Relaxed surfaces of GaMn3Co4 (Im-3m)

Miller indices refer to the conventional cell with roughly a = 5.7 Å. A slab's termination, or an adsorbate's site, needn't be the most stable one. Unless it was free, the lattice is the bulk crystal's, which may come from another functional.

A (110) slab (12 Co, 3 Ga and 9 Mn atoms, net moment 43.9 μB), relaxed in r2SCAN with the first 8 atoms held:
24
Lattice="4.9189 0 0 -1.6396 4.6376 0 0 0 24.3207" pbc="T T F"
Ga 0 0 11.156
Co 2.459 0 11.156
Co -0.82 2.319 11.156
Mn 1.64 2.319 11.156
Co 0.82 1.159 13.164
Mn 3.279 1.159 13.164
Mn 0 3.478 13.164
Co 2.459 3.478 13.164
Co 2.459 0 7.106
Co -0.82 2.319 7.106
Ga 1.64 2.319 7.103
Mn 0 0 7.172
Co 0.829 1.172 9.132
Mn 3.284 1.156 9.136
Mn -0.005 3.482 9.136
Co 2.451 3.466 9.132
Mn 0 0 15.196
Co 2.459 0 15.167
Co -0.82 2.319 15.167
Ga 1.64 2.319 15.176
Mn 3.253 1.178 17.151
Mn 0.026 3.46 17.151
Co 0.794 1.123 17.266
Co 2.485 3.514 17.266

A (100) slab (16 Co, 4 Ga and 12 Mn atoms, net moment 60.1 μB), relaxed in r2SCAN with the first 16 atoms held:
32
Lattice="5.6799 0 0 0 5.6799 0 0 0 24.2198" pbc="T T F"
Mn 0 0 9.98
Mn 2.84 0 9.98
Mn 0 2.84 9.98
Ga 2.84 2.84 9.98
Co 1.42 1.42 11.4
Co 4.26 1.42 11.4
Co 1.42 4.26 11.4
Co 4.26 4.26 11.4
Ga 0 0 12.82
Mn 2.84 0 12.82
Mn 0 2.84 12.82
Mn 2.84 2.84 12.82
Co 1.42 1.42 14.24
Co 4.26 1.42 14.24
Co 1.42 4.26 14.24
Co 4.26 4.26 14.24
Ga 0 0 7.13
Mn 2.84 0 7.079
Mn 0 2.84 7.079
Mn 2.84 2.84 7.119
Co 1.405 1.405 8.504
Co 4.275 1.405 8.504
Co 1.405 4.275 8.504
Co 4.275 4.275 8.504
Mn 0 0 15.58
Mn 2.84 0 15.67
Mn 0 2.84 15.67
Ga 2.84 2.84 15.712
Co 1.271 1.271 17.164
Co 4.409 1.271 17.164
Co 1.271 4.409 17.164
Co 4.409 4.409 17.164

A (310) slab (24 Co, 6 Ga and 18 Mn atoms, net moment 91.5 μB), relaxed in r2SCAN with the first 16 atoms held:
48
Lattice="5.6799 0 0 -2.8399 8.9807 0 0 0 24.1588" pbc="T T F"
Co 1.42 2.694 10.732
Co 4.26 2.694 10.732
Mn 0 7.185 10.732
Ga 2.84 7.185 10.732
Mn 0 0.898 11.63
Mn 2.84 0.898 11.63
Co -1.42 5.388 11.63
Co 1.42 5.388 11.63
Ga 0 3.592 12.528
Mn 2.84 3.592 12.528
Co -1.42 8.083 12.528
Co 1.42 8.083 12.528
Co 1.42 1.796 13.426
Co 4.26 1.796 13.426
Mn 0 6.286 13.426
Mn 2.84 6.286 13.426
Co 1.362 1.286 7.092
Co 4.318 1.286 7.092
Mn 2.84 5.396 7.083
Ga 0 5.436 7.178
Co 1.369 3.504 7.906
Co 4.311 3.504 7.906
Mn 0 8.172 7.937
Mn 2.84 8.171 7.955
Co -1.415 6.313 8.865
Co 1.415 6.313 8.865
Mn 0 1.78 9.019
Ga 2.84 1.804 9.005
Mn 0 4.488 9.825
Mn 2.84 4.488 9.781
Co -1.412 8.978 9.813
Co 1.412 8.978 9.813
Co 1.433 4.514 14.346
Co 4.247 4.514 14.346
Ga 0 8.964 14.331
Mn 2.84 8.969 14.341
Mn 0 2.719 15.135
Mn 2.84 2.709 15.186
Co -1.433 7.15 15.273
Co 1.433 7.15 15.273
Co 1.367 1.009 16.207
Co 4.313 1.009 16.207
Mn 0 5.348 16.206
Ga 2.84 5.329 16.244
Co 1.336 3.281 17.01
Co 4.344 3.281 17.01
Mn 0 8.122 17.015
Mn 2.84 8.023 17.059

A (211) slab (20 Co, 5 Ga and 15 Mn atoms, net moment 81.7 μB), relaxed in r2SCAN:
40
Lattice="4.9189 0 0 0 8.0326 0 0 0 25.874" pbc="T T F"
Mn 1.7 6.016 7.053
Co 1.449 1.906 7.285
Mn 4.384 0.054 7.844
Ga 4.666 4.054 8.109
Co 2.21 3.935 8.245
Co 1.932 8.031 8.367
Mn 3.214 5.983 9.344
Co 0.682 1.995 9.394
Mn 3.169 2.015 9.405
Co 0.76 6.09 9.356
Co 4.161 8.031 10.432
Co 4.081 4.006 10.532
Mn 1.604 4.025 10.605
Ga 1.69 0.009 10.747
Co 2.455 6.009 11.743
Co 2.443 2.025 11.761
Mn 4.896 2.022 11.783
Mn 4.905 6.004 11.768
Co 0.82 4.015 12.937
Ga 3.279 4.022 12.937
Co 0.82 8.029 12.937
Mn 3.279 8.027 12.937
Mn 1.663 2.022 14.091
Co 4.116 2.025 14.113
Mn 1.654 6.004 14.106
Co 4.104 6.009 14.131
Ga 4.869 0.009 15.128
Mn 0.035 4.025 15.269
Co 2.478 4.006 15.342
Co 2.398 8.031 15.442
Co 0.958 1.995 16.48
Mn 3.39 2.015 16.469
Mn 3.344 5.983 16.53
Co 0.879 6.09 16.518
Co 4.627 8.031 17.507
Co 4.349 3.935 17.629
Ga 1.893 4.054 17.765
Mn 2.174 0.054 18.03
Co 0.191 1.906 18.589
Mn 4.858 6.016 18.821
